Relaxed point defects in SiTe3O12Na2FH (Cm)

Each is one defect in a periodic cell, named by the atoms that it adds and removes. Nearby atoms may have rearranged, and its site needn't be the most stable one. Unless it was free, the lattice is the bulk crystal's, which may come from another functional.

F in place of one Te atom (F5H4Na8O48Si4Te11, charge -2, atomic moments summing to 0.9 μB), loosely relaxed in r2SCAN:
80
Lattice="3.778 -7.1445 -5.7963 -3.778 -7.1445 5.7963 -11.6994 0 0.0907" pbc="T T T"
O -3.882 -7.498 -5.037
O 0.869 -8.49 -3.893
O -8.378 -7.221 -3.938
O 0.965 -5.729 -3.871
Te 1.846 -7.142 -2.898
Na -6.768 -5.531 -2.889
Na -0.996 -9.108 -2.755
Na -6.881 -8.854 -2.804
Na -0.844 -5.156 -2.655
O -5.456 -3.79 -2.058
F -5.563 -7.177 -2
F 0.264 -10.604 -1.899
O -3.122 -9.394 -1.864
O -8.954 -8.539 -1.884
O -8.936 -5.729 -1.866
O -2.968 -4.867 -1.92
O 0.346 -7.086 -1.779
F 0.306 -3.492 -1.823
O -5.538 -10.893 -1.616
H -4.77 -7.159 -1.375
H -10.574 -3.522 -1.089
H -10.334 -10.661 -0.95
O -3.593 -7.116 -0.552
O -1.186 -8.403 -0.484
O -7.068 -2.565 -0.532
O -1.302 -13.079 -0.355
O -7.06 -9.501 -0.368
O -1.234 -1.32 -0.361
O -9.498 -10.656 -0.297
O -1.185 -5.828 -0.338
O -7.004 -4.996 -0.307
O -9.469 -3.563 -0.316
Te -8.843 -8.956 0.006
Te -2.889 -8.901 0.025
Si -0.02 -7.132 0.016
Te -2.951 -5.331 -0.014
Si -0.052 -0.063 -0.007
Te -2.991 -12.471 0.065
Si -5.785 -10.539 0.141
Te -8.791 -5.39 0.053
Si -5.94 -3.653 0.1
Te -3 -1.794 0.055
Te -8.663 -1.685 0.113
F -9.495 -13.215 0.156
O -7.162 -11.974 0.314
O -4.688 -9.255 0.304
O -8.124 -7.186 0.334
O -4.736 -4.871 0.263
O -4.776 -2.322 0.322
O -2.292 -10.706 0.414
O -10.557 -8.364 0.448
O -2.306 -3.554 0.402
O -10.861 -12.899 0.528
O -4.733 -11.915 0.532
O -10.568 -5.806 0.45
O -10.508 -1.244 0.485
O -7.875 -12.097 1.43
O -12.108 -7.258 1.787
O -2.997 -5.853 1.792
O -6.288 -3.606 1.827
O -6.024 -10.363 1.906
O -8.592 -9.268 1.893
O -2.77 -8.473 1.885
O -8.608 -5.092 1.968
O -8.814 -2.434 1.976
Te -7.631 -10.6 2.871
Na -10.64 -8.895 2.976
Te -13.539 -6.988 3.018
Na -10.63 -5.53 3.006
Te -7.812 -3.651 2.975
Na -4.635 -8.924 3.138
Na -4.598 -5.152 3.261
O -12.716 -5.522 3.641
O -6.934 -9.19 3.947
O -12.676 -8.443 4.008
F -9.476 -7.185 3.984
O -3.422 -7.127 4.041
O -6.892 -5.025 3.953
H -8.735 -7.176 4.647
O -7.536 -7.127 5.512

F in place of one Te atom (F5H4Na8O48Si4Te11, charge -4, atomic moments summing to 0.8 μB), loosely relaxed in r2SCAN:
80
Lattice="3.778 -7.1445 -5.7963 -3.778 -7.1445 5.7963 -11.6994 0 0.0907" pbc="T T T"
O -3.851 -7.323 -5.189
O -8.346 -7.16 -3.965
O -4.935 -9.436 -3.854
O 0.945 -8.468 -3.924
O 0.981 -5.729 -3.919
O -4.755 -4.974 -3.752
Na -6.723 -5.517 -2.963
Te 1.876 -7.117 -2.914
Na -0.94 -9.065 -2.797
Na -6.844 -8.881 -2.788
Na -0.873 -5.155 -2.703
F 0.308 -10.577 -1.916
O -3.043 -9.36 -1.892
O -8.899 -8.473 -1.869
F -5.659 -7.214 -1.881
O -8.936 -5.687 -1.885
O 0.352 -7.082 -1.811
O -2.916 -4.868 -1.822
F 0.34 -3.54 -1.824
O -5.427 -10.718 -1.724
O -5.447 -3.474 -1.714
H -4.837 -7.182 -1.313
H -10.32 -10.602 -1.032
H -10.499 -3.532 -1.048
O -1.172 -8.408 -0.473
O -3.608 -7.153 -0.524
O -1.296 -13.109 -0.431
O -9.442 -10.621 -0.403
O -7.011 -9.399 -0.351
O -7.106 -2.501 -0.437
O -1.197 -1.354 -0.35
O -1.181 -5.867 -0.292
O -7.013 -4.954 -0.34
O -9.48 -3.539 -0.302
O -6.992 -11.826 -0.21
Te -2.978 -12.49 0.005
Te -8.801 -8.943 0.038
Te -2.887 -8.931 0.002
Te -8.793 -5.357 0.042
Te -2.947 -5.346 0.004
Si -5.88 -3.606 -0.024
Te -2.971 -1.841 0.025
Si -5.845 -10.629 0.106
Si -11.701 -7.139 0.115
Te -8.639 -1.58 0.123
F -9.484 -13.227 0.234
O -10.885 -12.854 0.328
O -2.247 -10.734 0.349
O -4.725 -4.879 0.3
O -4.72 -11.995 0.444
O -4.659 -9.374 0.385
O -10.542 -8.374 0.413
O -8.134 -7.144 0.377
O -10.567 -5.81 0.416
O -2.297 -3.584 0.504
O -4.733 -2.287 0.465
O -10.494 -1.212 0.495
O -12.079 -7.29 1.802
O -3.024 -5.929 1.79
O -6.236 -3.621 1.795
O -6.122 -10.546 1.881
O -8.606 -9.273 1.92
O -2.728 -8.533 1.868
O -8.652 -5.004 1.943
Te -7.753 -10.755 2.875
Te -7.749 -3.595 2.909
Na -10.592 -8.847 3.038
Te -13.548 -7.047 2.991
Na -4.662 -9.057 3.065
Na -4.574 -5.125 3.219
Na -10.623 -5.432 3.428
O -12.791 -5.559 3.647
O -6.881 -9.307 3.941
F -9.388 -7.187 3.95
O -6.879 -5.019 3.9
O -12.682 -8.472 3.999
O -3.435 -7.225 3.99
H -8.63 -7.196 4.611
O -7.479 -7.158 5.447
Si -3.828 -7.204 5.743

O in place of one Na atom (F4H4Na7O49Si4Te12, charge +1), loosely relaxed in r2SCAN:
80
Lattice="3.778 -7.1445 -5.7963 -3.778 -7.1445 5.7963 -11.6994 0 0.0907" pbc="T T T"
O -4.279 -7.14 -5.344
O -8.303 -7.248 -4.001
O 1 -8.67 -3.949
O 0.998 -5.835 -3.926
O -4.895 -4.979 -3.85
O -4.846 -9.332 -3.842
Te 1.87 -7.294 -3.03
Te -3.984 -3.636 -2.866
Te -3.936 -10.673 -2.816
Na -0.956 -9.064 -2.794
Na -0.949 -5.27 -2.808
Na -6.725 -8.641 -2.745
O -8.354 -4.682 -2.734
O -8.804 -5.601 -1.961
F 0.214 -10.726 -1.887
O -3.077 -5.033 -1.887
F 0.261 -3.607 -1.908
O -3.058 -9.278 -1.847
O -8.85 -8.496 -1.827
O 0.438 -7.166 -1.827
F -5.662 -7.03 -1.809
O -5.449 -10.688 -1.696
O -5.456 -3.575 -1.698
H -10.722 -10.728 -1.166
H -4.926 -7.08 -1.182
H -10.725 -3.593 -1.142
O -1.174 -13.05 -0.413
O -1.139 -8.437 -0.382
O -1.137 -5.899 -0.418
O -1.164 -1.301 -0.45
O -7.029 -11.978 -0.327
O -9.469 -10.715 -0.347
O -6.996 -9.417 -0.303
O -3.606 -7.16 -0.305
O -9.44 -3.583 -0.278
O -7.007 -2.32 -0.313
O -6.965 -4.887 -0.201
Te -2.91 -1.85 -0.061
Te -2.91 -12.503 0
Te -2.884 -5.365 0.011
Te -8.777 -12.525 0.091
Si -5.841 -10.725 0.074
Te -2.885 -8.957 0.05
Te -8.755 -8.926 0.08
Si -11.683 -7.163 0.089
Si -5.819 -3.575 0.057
Te -8.732 -1.751 0.078
Te -8.705 -5.334 0.225
O -10.492 -5.833 0.344
O -2.187 -3.596 0.31
O -10.555 -13.013 0.389
O -4.677 -12.036 0.419
O -2.214 -10.741 0.387
O -10.517 -8.433 0.443
O -8.07 -7.13 0.404
O -4.676 -2.284 0.403
O -10.52 -1.312 0.42
O -4.654 -9.444 0.472
O -4.641 -4.852 0.455
O -6.22 -10.76 1.828
O -8.633 -9.359 1.941
O -2.701 -8.558 1.912
O -12.009 -7.119 1.86
O -2.714 -5.75 1.889
O -6.197 -3.546 1.856
O -8.641 -4.96 2.056
Na -4.71 -9.062 2.966
Na -10.618 -9.017 3.035
Te -13.537 -7.14 2.977
Na -4.701 -5.268 2.98
Na -10.55 -5.481 3.185
O -6.857 -9.343 3.866
F -9.433 -7.241 3.949
O -6.832 -4.969 3.917
O -12.655 -8.544 3.973
O -3.384 -7.163 3.971
O -12.677 -5.746 3.981
H -8.669 -7.22 4.572
O -7.397 -7.175 5.415
Si -3.761 -7.167 5.74

O in place of one Na atom (F4H4Na7O49Si4Te12, charge -1), loosely relaxed in r2SCAN:
80
Lattice="3.778 -7.1445 -5.7963 -3.778 -7.1445 5.7963 -11.6994 0 0.0907" pbc="T T T"
O -4.28 -7.165 -5.353
O -8.3 -7.264 -4.03
O -4.862 -9.334 -3.854
O 1 -8.555 -3.922
O 0.983 -5.794 -3.927
O -4.862 -5.002 -3.846
Te 1.919 -7.185 -2.975
Te -3.982 -3.631 -2.855
Te -3.949 -10.69 -2.847
Na -0.943 -9.032 -2.773
Na -6.746 -8.631 -2.766
Na -0.926 -5.252 -2.777
O -8.545 -4.511 -2.704
O -8.551 -5.668 -1.991
F 0.248 -10.706 -1.884
O -3.104 -9.264 -1.857
O -3.059 -5.015 -1.867
F 0.27 -3.592 -1.888
O -8.863 -8.53 -1.829
F -5.633 -7.067 -1.798
O 0.414 -7.131 -1.795
O -5.455 -10.705 -1.715
O -5.431 -3.596 -1.681
H -10.681 -10.729 -1.16
H -4.905 -7.085 -1.163
H -10.659 -3.583 -1.169
O -1.177 -1.278 -0.472
O -1.171 -13.02 -0.408
O -1.171 -8.411 -0.405
O -1.141 -5.867 -0.38
O -7.016 -12.007 -0.323
O -9.46 -10.735 -0.349
O -7.003 -9.447 -0.3
O -3.615 -7.134 -0.286
O -9.475 -3.582 -0.275
O -7.024 -2.34 -0.333
O -6.935 -4.882 -0.114
Te -2.904 -12.488 0.005
Te -2.91 -8.944 0.037
Te -2.881 -5.333 0.035
Te -2.907 -1.806 -0.019
Te -8.763 -12.545 0.09
Si -5.845 -10.729 0.067
Te -8.754 -8.935 0.072
Si -11.675 -7.156 0.082
Te -8.706 -5.369 0.13
Si -5.814 -3.572 0.071
Te -8.748 -1.775 0.06
O -2.216 -10.716 0.347
O -10.536 -13.013 0.358
O -4.673 -12.019 0.407
O -10.534 -8.473 0.415
O -8.065 -7.17 0.428
O -10.502 -5.875 0.442
O -2.189 -3.562 0.352
O -4.675 -2.256 0.413
O -10.523 -1.313 0.394
O -4.669 -9.435 0.465
O -4.618 -4.825 0.5
O -6.217 -10.755 1.838
O -8.664 -9.392 1.94
O -2.729 -8.547 1.904
O -12.033 -7.171 1.854
O -2.702 -5.737 1.908
O -6.177 -3.485 1.88
O -8.637 -4.956 1.993
Na -10.757 -9.308 2.959
Na -4.715 -9.068 2.989
Te -13.541 -7.148 2.981
Na -4.693 -5.236 2.995
Na -10.534 -5.553 3.103
O -6.856 -9.345 3.894
F -9.448 -7.313 3.919
O -6.834 -4.963 3.911
O -12.673 -8.558 3.961
O -3.396 -7.155 3.962
O -12.645 -5.77 3.972
H -8.688 -7.249 4.54
O -7.404 -7.149 5.395
Si -3.764 -7.156 5.749

O in place of one Na atom (F4H4Na7O49Si4Te12, charge -2, atomic moments summing to 0.8 μB), loosely relaxed in r2SCAN:
80
Lattice="3.778 -7.1445 -5.7963 -3.778 -7.1445 5.7963 -11.6994 0 0.0907" pbc="T T T"
O -4.31 -7.205 -5.32
O -8.274 -7.282 -3.981
O 1.009 -8.478 -3.867
O 0.974 -5.747 -3.917
O -4.883 -9.384 -3.846
O -4.865 -5.033 -3.809
O -7.915 -4.549 -3.04
Na -6.795 -8.743 -2.758
Te -3.984 -3.647 -2.821
Na -0.921 -9.061 -2.723
Te -9.729 -7.111 -2.736
Na -0.938 -5.306 -2.733
O -3.124 -9.339 -1.859
F 0.266 -3.625 -1.877
F 0.254 -10.759 -1.847
O -8.919 -8.708 -1.801
F -5.684 -7.164 -1.769
O -3.081 -5.039 -1.83
O -5.499 -10.778 -1.743
O 0.304 -7.213 -1.74
O -5.431 -3.552 -1.653
H -10.672 -10.777 -1.114
H -4.94 -7.15 -1.148
H -10.63 -3.568 -1.146
O -1.197 -13.057 -0.379
O -9.482 -3.558 -0.378
O -1.189 -1.317 -0.409
O -7.043 -12.065 -0.297
O -9.495 -10.794 -0.276
O -7.028 -9.54 -0.288
O -1.21 -8.462 -0.344
O -3.657 -7.174 -0.295
O -1.192 -5.899 -0.341
O -7.017 -2.327 -0.29
O -6.938 -4.897 -0.19
Te -2.938 -12.521 0.032
Te -2.954 -8.986 0.035
Te -8.732 -5.484 -0.014
Te -8.787 -12.591 0.121
Si -5.875 -10.785 0.07
Te -8.772 -8.986 0.086
Si -11.697 -7.189 0.096
Te -2.914 -5.37 0.071
Si -5.841 -3.602 0.083
Te -8.773 -1.821 0.072
Te -2.911 -1.83 0.075
Si -11.708 -0.047 0.109
O -2.259 -10.749 0.348
O -10.56 -13.042 0.383
O -4.719 -12.062 0.392
O -4.712 -9.478 0.45
O -2.22 -3.599 0.442
O -10.539 -1.336 0.426
O -10.543 -8.506 0.477
O -8.05 -7.272 0.527
O -10.568 -5.934 0.529
O -4.651 -4.868 0.5
O -4.677 -2.296 0.495
O -6.223 -10.8 1.868
O -2.795 -8.577 1.917
O -12.08 -7.2 1.889
O -2.77 -5.788 1.942
O -8.653 -4.977 1.888
O -6.197 -3.563 1.885
O -8.642 -9.422 1.966
O -11.672 -10.656 2.111
Te -7.76 -3.629 2.93
Na -4.733 -9.112 3.047
Te -13.587 -7.188 3.006
Na -10.591 -5.492 3.015
Na -10.516 -8.792 3.097
Na -4.721 -5.273 3.05
O -6.875 -5.04 3.917
O -6.846 -9.39 3.966
O -12.667 -8.557 3.979
O -3.426 -7.205 4.002
F -9.379 -7.133 3.969
O -12.686 -5.798 3.995
H -8.599 -7.161 4.601
O -7.428 -7.184 5.425

O in place of one H atom (F4H3Na8O49Si4Te12, charge +1), loosely relaxed in r2SCAN:
80
Lattice="3.778 -7.1445 -5.7963 -3.778 -7.1445 5.7963 -11.6994 0 0.0907" pbc="T T T"
Si -7.922 -7.148 -5.696
O -4.306 -7.141 -5.366
O -4.846 -9.335 -3.85
O 0.984 -8.516 -3.896
O -8.287 -7.142 -3.913
O 0.966 -5.804 -3.9
O -4.859 -4.949 -3.853
Na -0.969 -9.037 -2.817
Na -6.82 -8.854 -2.783
Te -9.811 -7.153 -2.8
Na -6.841 -5.416 -2.783
Na -0.976 -5.274 -2.805
F -5.298 -7.126 -2.131
F 0.212 -10.703 -1.881
F 0.209 -3.61 -1.873
O -3.058 -9.363 -1.834
O -8.918 -8.559 -1.828
O 0.363 -7.162 -1.766
O -8.934 -5.734 -1.831
O -3.072 -4.944 -1.838
O -5.475 -10.709 -1.735
O -5.475 -3.576 -1.734
H -10.723 -10.704 -1.163
H -10.722 -3.591 -1.159
O -5.056 -7.169 -0.608
O -1.184 -13.043 -0.384
O -1.21 -8.43 -0.368
O -3.729 -7.152 -0.417
O -1.244 -5.92 -0.396
O -1.172 -1.27 -0.373
O -7.038 -11.994 -0.346
O -9.482 -10.713 -0.312
O -7.006 -9.43 -0.31
O -7.019 -4.856 -0.326
O -9.48 -3.57 -0.316
O -7.027 -2.289 -0.334
Te -2.929 -12.545 0.021
Si -5.864 -10.747 0.049
Si -5.865 -3.554 0.047
Te -2.918 -1.767 0.025
Te -8.778 -12.523 0.067
Te -2.864 -9.126 0.07
Te -8.765 -8.914 0.071
Si -11.69 -7.151 0.101
Te -8.777 -5.376 0.066
Te -2.876 -5.187 0.066
Te -8.77 -1.762 0.068
O -4.691 -12.045 0.394
O -8.079 -7.142 0.414
O -10.56 -5.835 0.449
O -2.154 -3.504 0.445
O -4.678 -2.272 0.409
O -10.548 -12.988 0.459
O -2.161 -10.815 0.456
O -4.643 -9.507 0.474
O -10.538 -8.438 0.47
O -4.656 -4.807 0.462
O -10.536 -1.292 0.467
O -6.219 -10.75 1.829
O -6.222 -3.56 1.827
O -8.624 -9.316 1.95
O -2.803 -8.515 1.879
O -12.072 -7.138 1.864
O -2.808 -5.784 1.879
O -8.64 -4.968 1.943
Te -7.743 -10.708 2.931
Te -7.744 -3.59 2.932
Na -4.715 -9.058 3.04
Na -10.594 -8.843 3.034
Te -13.58 -7.148 2.987
Na -10.6 -5.448 3.044
Na -4.724 -5.256 3.042
O -6.832 -9.333 3.936
F -9.464 -7.145 3.927
O -6.844 -4.976 3.931
O -12.704 -8.56 3.957
O -3.402 -7.154 4.003
O -12.716 -5.731 3.959
H -8.712 -7.155 4.555
O -7.435 -7.158 5.397

O in place of one H atom (F4H3Na8O49Si4Te12, charge -1), loosely relaxed in r2SCAN:
80
Lattice="3.778 -7.1445 -5.7963 -3.778 -7.1445 5.7963 -11.6994 0 0.0907" pbc="T T T"
Si 3.772 -7.149 -5.789
O -4.292 -7.149 -5.376
O -8.325 -7.148 -3.954
O -4.883 -9.405 -3.862
O 0.981 -8.522 -3.893
O 0.98 -5.778 -3.892
O -4.883 -4.891 -3.864
Na -0.952 -9.041 -2.774
Te -9.801 -7.15 -2.813
Na -0.954 -5.265 -2.773
Na -6.815 -8.876 -2.732
F -5.708 -7.157 -2.687
Na -6.809 -5.432 -2.724
F 0.238 -10.713 -1.872
O -3.046 -9.391 -1.853
O -3.048 -4.916 -1.859
F 0.233 -3.589 -1.869
O -8.93 -8.565 -1.831
O 0.385 -7.152 -1.775
O -8.931 -5.737 -1.829
O -5.474 -10.748 -1.721
O -5.474 -3.553 -1.721
H -10.682 -10.715 -1.152
H -10.686 -3.584 -1.151
O -3.795 -7.146 -0.603
O -5.116 -7.146 -0.508
O -1.187 -13.029 -0.389
O -1.162 -8.413 -0.374
O -1.169 -5.892 -0.375
O -1.185 -1.274 -0.388
O -7.032 -12.004 -0.315
O -9.481 -10.717 -0.327
O -7.02 -9.458 -0.32
O -7.02 -4.841 -0.32
O -9.483 -3.581 -0.327
O -7.032 -2.294 -0.312
Te -2.924 -12.512 0.03
Te -2.924 -1.787 0.031
Te -8.775 -12.532 0.097
Si -5.856 -10.74 0.064
Te -2.894 -9.036 0.056
Te -8.757 -8.915 0.07
Si -11.688 -7.15 0.104
Te -8.759 -5.382 0.07
Te -2.897 -5.264 0.054
Si -5.857 -3.557 0.065
Te -8.774 -1.766 0.098
O -10.556 -12.984 0.437
O -4.699 -12.062 0.411
O -2.182 -10.764 0.425
O -8.082 -7.148 0.417
O -2.183 -3.537 0.424
O -4.701 -2.234 0.414
O -10.551 -1.309 0.438
O -4.649 -9.544 0.496
O -10.526 -8.442 0.466
O -10.533 -5.851 0.464
O -4.648 -4.752 0.495
O -6.221 -10.726 1.833
O -6.22 -3.57 1.833
O -2.774 -8.523 1.934
O -12.054 -7.148 1.884
O -2.776 -5.779 1.931
O -8.621 -9.305 1.953
O -8.623 -4.991 1.952
Te -7.742 -10.706 2.944
Te -7.741 -3.593 2.944
Na -4.72 -9.054 3.022
Te -13.573 -7.15 3.013
Na -4.718 -5.244 3.023
Na -10.569 -8.823 3.074
Na -10.569 -5.477 3.076
O -6.851 -9.304 3.933
O -6.852 -4.998 3.93
O -12.682 -8.559 3.986
F -9.406 -7.151 3.97
O -3.402 -7.15 4.031
O -12.687 -5.741 3.987
H -8.636 -7.15 4.602
O -7.419 -7.15 5.423

O in place of one Si atom (F4H4Na8O49Si3Te12, charge +2), loosely relaxed in r2SCAN:
80
Lattice="3.778 -7.1445 -5.7963 -3.778 -7.1445 5.7963 -11.6994 0 0.0907" pbc="T T T"
O -4.595 -7.12 -5.207
O -7.593 -6.794 -5.024
O 1.368 -5.788 -4.074
O -4.869 -9.362 -3.871
O 1.156 -8.588 -3.894
O -4.854 -4.897 -3.857
O -7.834 -7.072 -3.662
Na -0.915 -9.098 -2.779
Te -9.789 -7.157 -2.788
Na -0.936 -5.247 -2.827
Na -6.681 -8.883 -2.601
Na -6.629 -5.405 -2.492
F 0.205 -3.552 -1.976
F 0.139 -10.869 -1.887
O -3.065 -9.327 -1.931
O -8.861 -8.544 -1.853
O 0.355 -7.105 -1.872
O -3.065 -4.934 -1.912
F -5.552 -7.174 -1.779
O -8.895 -5.758 -1.836
O -5.453 -10.75 -1.695
O -5.445 -3.495 -1.693
H -10.73 -3.572 -1.276
H -10.787 -10.802 -1.214
H -4.769 -7.165 -1.162
O -1.136 -8.426 -0.459
O -3.559 -7.144 -0.364
O -1.146 -5.837 -0.44
O -9.455 -3.604 -0.413
O -6.93 -12.024 -0.263
O -9.49 -10.739 -0.32
O -7.04 -9.465 -0.34
O -7.035 -4.838 -0.332
O -6.996 -2.26 -0.269
O -1.451 -0.646 -0.259
Te -3.071 -12.549 -0.051
Te -2.867 -8.984 -0.04
Si -0.012 -7.132 -0.043
Te -2.882 -5.312 -0.017
Te -8.762 -1.814 0.029
Te -3.094 -1.764 0.04
Te -8.672 -12.466 0.061
Si -5.824 -10.662 0.085
Te -8.758 -8.894 0.078
Te -8.771 -5.394 0.073
Si -5.865 -3.607 0.093
O -2.184 -10.841 0.183
O -2.21 -3.464 0.256
O -10.601 -1.538 0.344
O -4.652 -9.387 0.382
O -10.536 -8.44 0.36
O -8.058 -7.142 0.435
O -10.541 -5.863 0.399
O -4.664 -4.885 0.379
O -4.68 -11.929 0.598
O -4.743 -2.342 0.599
O -10.749 -12.749 0.686
O -6.218 -10.587 1.843
O -2.636 -8.643 1.814
O -12.027 -7.126 1.833
O -2.674 -5.689 1.84
O -6.24 -3.694 1.837
O -8.665 -9.305 1.941
O -8.707 -4.936 1.922
Te -1.856 -7.167 2.825
Na -4.779 -5.384 2.821
Te -7.729 -10.65 2.95
Na -4.688 -8.973 2.907
Te -7.762 -3.586 2.922
Na -10.609 -8.855 2.988
Na -10.646 -5.435 2.965
O -6.901 -9.174 3.924
O -3.353 -7.175 3.858
O -6.978 -5.08 3.867
O -12.604 -8.512 3.959
F -9.614 -7.131 3.983
O -12.687 -5.744 4.018
H -8.948 -7.145 4.701
O -5.473 -6.608 4.868
O -7.802 -7.154 5.698

O in place of one Si atom (F4H4Na8O49Si3Te12, charge -2), loosely relaxed in r2SCAN:
80
Lattice="3.778 -7.1445 -5.7963 -3.778 -7.1445 5.7963 -11.6994 0 0.0907" pbc="T T T"
O -4.202 -7.138 -5.394
O -4.796 -9.304 -3.86
O 0.954 -8.514 -3.891
O 0.934 -5.772 -3.891
O -4.806 -4.974 -3.864
O -8.199 -7.135 -3.583
Te 1.881 -7.139 -2.906
Na -0.925 -9.065 -2.794
Na -0.936 -5.236 -2.774
Na -6.832 -8.771 -2.65
Na -6.833 -5.508 -2.642
F 0.252 -10.742 -1.904
O -3.068 -9.285 -1.921
O -3.08 -5.009 -1.921
F 0.255 -3.559 -1.915
O -5.491 -10.621 -1.756
O -9.064 -8.658 -1.753
F -5.591 -7.142 -1.778
O 0.387 -7.146 -1.759
O -9.079 -5.615 -1.754
O -5.494 -3.65 -1.758
H -10.695 -10.757 -1.173
H -10.701 -3.524 -1.177
H -4.82 -7.148 -1.138
O -1.263 -12.978 -0.415
O -6.978 -11.968 -0.417
O -1.175 -8.411 -0.439
O -1.185 -5.886 -0.441
O -6.965 -2.302 -0.4
O -1.246 -1.338 -0.424
O -7.074 -9.44 -0.3
O -3.623 -7.15 -0.338
O -7.085 -4.828 -0.312
O -9.522 -10.77 -0.248
O -9.525 -3.504 -0.246
Te -2.925 -12.512 0
Si -5.825 -10.667 0.034
Te -2.907 -8.97 -0.015
Si -0.035 -7.142 -0.007
Te -2.916 -5.327 -0.012
Si -5.824 -3.618 0.032
Te -2.915 -1.782 0.005
Te -8.669 -12.517 0.052
Te -8.824 -8.913 0.091
Te -8.832 -5.358 0.091
Te -8.661 -1.762 0.054
O -2.262 -10.701 0.303
O -2.265 -3.599 0.306
O -4.679 -11.955 0.39
O -4.709 -9.366 0.385
O -8.128 -7.134 0.414
O -4.721 -4.934 0.363
O -4.668 -2.342 0.406
O -10.581 -8.426 0.534
O -10.591 -5.844 0.529
O -10.419 -13.119 0.703
O -10.415 -1.164 0.696
O -6.229 -10.726 1.794
O -2.642 -8.666 1.82
O -2.668 -5.636 1.823
O -6.228 -3.57 1.793
O -8.693 -9.36 1.941
O -12.111 -7.136 1.883
O -8.699 -4.915 1.941
Te -1.99 -7.146 2.823
Te -7.741 -10.719 2.928
Te -7.738 -3.568 2.931
Na -10.639 -8.794 3.004
Na -10.645 -5.49 3.002
Na -4.75 -9.01 3.064
Na -4.749 -5.302 3.088
O -3.63 -7.161 3.56
O -6.946 -9.304 3.861
F -9.438 -7.141 3.921
O -6.952 -4.992 3.856
O -12.778 -8.521 4.007
O -12.797 -5.759 4.008
H -8.654 -7.148 4.595
O -7.563 -7.15 5.445
O -14.567 -7.141 5.793

O in place of one Si atom (F4H4Na8O49Si3Te12, charge -4), loosely relaxed in r2SCAN:
80
Lattice="3.778 -7.1445 -5.7963 -3.778 -7.1445 5.7963 -11.6994 0 0.0907" pbc="T T T"
O -3.991 -7.343 -5.461
O 0.898 -8.542 -3.93
O -8.269 -7.141 -3.794
O 0.928 -5.799 -3.802
O -4.82 -5.07 -3.823
Na -6.841 -8.796 -2.975
Te 1.896 -7.212 -2.935
Te -3.98 -3.654 -2.918
Na -0.946 -9.088 -2.771
Na -0.908 -5.133 -2.792
Na -6.804 -5.541 -2.608
F 0.411 -10.69 -2.107
O -3.052 -9.413 -1.903
O -8.97 -8.659 -1.87
F -5.586 -7.254 -1.874
O -3.004 -5.017 -1.934
O -5.467 -10.878 -1.781
O 0.391 -7.239 -1.778
O -9.003 -5.786 -1.762
F 0.292 -3.564 -1.778
O -5.457 -3.716 -1.736
H -10.483 -10.711 -1.297
H -4.789 -7.205 -1.254
H -10.588 -3.643 -1.056
O -1.233 -8.472 -0.456
O -3.606 -7.16 -0.477
O -1.133 -5.913 -0.458
O -7.067 -2.539 -0.451
O -9.528 -10.767 -0.445
O -7.079 -9.559 -0.417
O -1.494 -0.948 -0.446
O -7.048 -12.073 -0.315
O -7.006 -5.033 -0.291
O -9.486 -3.694 -0.267
O -0.532 -12.163 -0.185
Te -2.859 -5.335 -0.05
Te -8.748 -12.787 0.014
Si -5.885 -10.778 0.004
Te -8.83 -9.047 -0.011
Te -2.986 -8.981 -0.006
Si -0.018 -7.243 -0.042
Si -5.854 -3.71 0.009
Te -8.719 -1.833 0.029
Te -3.039 -1.772 -0.039
Te -2.933 -12.566 0.055
Te -8.785 -5.5 0.085
O -4.791 -9.389 0.245
O -2.235 -3.546 0.248
O -4.69 -12.007 0.409
O -10.57 -8.512 0.411
O -8.121 -7.286 0.4
O -4.649 -4.956 0.374
O -4.74 -2.405 0.407
O -2.431 -10.697 0.495
O -10.55 -5.96 0.525
O -10.35 -1.229 0.489
O -11.512 -12.097 0.991
O -11.644 -11.02 1.758
O -6.225 -10.733 1.772
O -2.902 -8.477 1.824
O -12.121 -7.336 1.761
O -2.633 -5.71 1.769
O -6.192 -3.677 1.776
O -8.711 -9.48 1.858
O -8.579 -5.105 1.943
O -8.551 -2.333 1.93
Te -1.876 -7.167 2.846
Na -10.72 -9.076 2.885
Na -4.586 -5.233 2.899
Te -7.699 -3.684 2.92
Na -10.463 -5.61 3.048
Na -4.573 -8.88 3.404
O -6.959 -9.363 3.833
F -9.481 -7.383 3.848
O -12.493 -5.868 3.794
O -12.734 -8.653 3.899
O -3.347 -6.966 3.878
O -6.753 -5.039 3.862
H -8.755 -7.293 4.611
O -7.779 -7.218 5.489
